Relaxed structures: InAs0.4375Sb0.5625/In0.75Al0.25Sb on InAs0.4375Sb0.5625(001)

Each layer is strained to the substrate's lattice, and an alloy is one quasirandom cell.

Bulk In0.75Al0.25Sb, strained in its (001) plane (4 Al, 12 In and 16 Sb atoms), relaxed in r2SCAN+rVV10:
32
Lattice="8.9576 0 0 0 8.9576 0 0 0 13.0742" pbc="T T T"
In 4.491 0.019 0.792
In 8.944 0.022 0.788
Al 4.492 4.459 0.797
In 8.945 4.46 0.792
Sb 2.334 4.467 2.373
Sb 6.623 4.477 2.394
Sb 2.248 0.008 2.453
Sb 6.709 0.001 2.474
In 2.294 2.259 4.107
In 6.665 2.26 4.11
In 2.295 6.697 4.109
In 6.667 6.697 4.112
Sb 0 2.249 5.697
Sb 8.951 6.709 5.718
Sb 4.48 2.24 5.876
Sb 4.492 6.717 5.896
Al 4.496 0.013 7.381
In 8.938 0.013 7.381
Al 4.497 4.466 7.378
In 8.937 4.466 7.38
Sb 2.332 0.001 8.934
Sb 2.325 4.478 8.911
Sb 6.621 0.085 9.012
Sb 6.63 4.394 8.991
In 2.282 2.252 10.604
Al 6.672 2.254 10.6
In 2.287 6.705 10.599
In 6.673 6.707 10.596
Sb 8.871 2.241 12.131
Sb 0.001 6.72 12.21
Sb 4.564 2.325 12.254
Sb 4.48 6.632 12.335

A superlattice of the two layers (5 Al, 9 As, 43 In and 39 Sb atoms), relaxed in r2SCAN:
96
Lattice="8.9576 0 0 0 8.9576 0 0 0 38.5915" pbc="T T T"
In 8.949 4.487 0.708
In 4.389 0.024 0.845
In 4.491 4.451 0.756
In 0.081 8.953 0.764
As 2.208 0.027 2.354
Sb 6.742 0.015 2.399
Sb 2.221 4.464 2.364
Sb 6.741 4.457 2.417
In 2.228 6.82 3.875
In 2.165 2.151 3.956
In 6.72 6.721 4.05
In 6.824 2.228 4.12
As 0.074 2.22 5.586
Sb 4.435 2.222 5.613
Sb 0.059 6.728 5.627
Sb 4.411 6.733 5.621
In 0.102 0.109 7.177
In 0.112 4.361 7.158
In 4.366 0.003 7.298
In 4.354 4.473 7.273
As 2.195 0.031 8.792
Sb 6.75 0.034 8.765
As 2.194 4.444 8.794
Sb 6.748 4.444 8.773
In 2.146 6.72 10.202
In 2.222 2.235 10.298
In 6.839 6.734 10.38
In 6.719 2.222 10.478
As 0.048 2.216 11.842
As 4.418 2.212 11.824
As 0.069 6.75 11.848
Sb 4.438 6.733 11.846
In 0.035 4.479 13.236
In 4.449 4.356 13.348
In 0.1 0.012 13.358
In 4.36 0.111 13.434
Sb 6.759 4.431 14.914
Sb 6.73 0.043 14.953
As 2.209 0.053 14.984
Sb 2.201 4.448 14.974
In 6.699 6.702 16.53
In 2.247 6.817 16.466
In 2.136 2.164 16.601
In 6.835 2.25 16.671
Sb 0.014 6.738 18.144
As 0.026 2.221 18.208
Sb 4.464 2.307 18.198
Sb 4.454 6.649 18.192
In 0.029 4.406 19.723
Al 4.451 4.476 19.74
In 4.481 -0.001 19.775
In 0 0.075 19.757
Sb 2.333 4.477 21.346
Sb 6.627 4.468 21.28
Sb 2.246 0 21.428
Sb 6.715 0.012 21.418
In 6.657 2.278 23.031
In 6.682 6.681 23.01
In 2.304 2.259 23.052
In 2.283 6.696 23.071
Sb 8.952 2.256 24.611
Sb 8.936 6.705 24.652
Sb 4.488 2.244 24.803
Sb 4.511 6.715 24.802
Al 4.502 0.009 26.282
In 8.931 0.02 26.29
Al 4.501 4.472 26.282
In 8.933 4.462 26.299
Sb 2.337 0 27.824
Sb 2.331 4.479 27.803
Sb 6.616 0.086 27.909
Sb 6.623 4.394 27.89
In 2.291 2.254 29.488
Al 6.667 2.254 29.481
In 2.299 6.703 29.483
In 6.667 6.707 29.477
Sb 8.869 2.247 30.988
Sb 4.571 2.329 31.135
Sb 0.001 6.714 31.063
Sb 4.486 6.63 31.221
In 4.492 0.024 32.735
In 8.944 0.02 32.691
In 8.931 4.462 32.716
Al 4.507 4.457 32.753
Sb 2.319 4.46 34.274
Sb 2.229 0.015 34.358
Sb 6.639 4.48 34.355
Sb 6.729 8.954 34.386
In 6.708 2.234 36.037
In 2.251 2.263 36.006
In 2.272 6.692 35.981
In 6.69 6.721 36.053
Sb 0.025 6.725 37.649
Sb 0.013 2.236 37.669
Sb 4.466 2.215 37.699
Sb 4.456 6.737 37.736
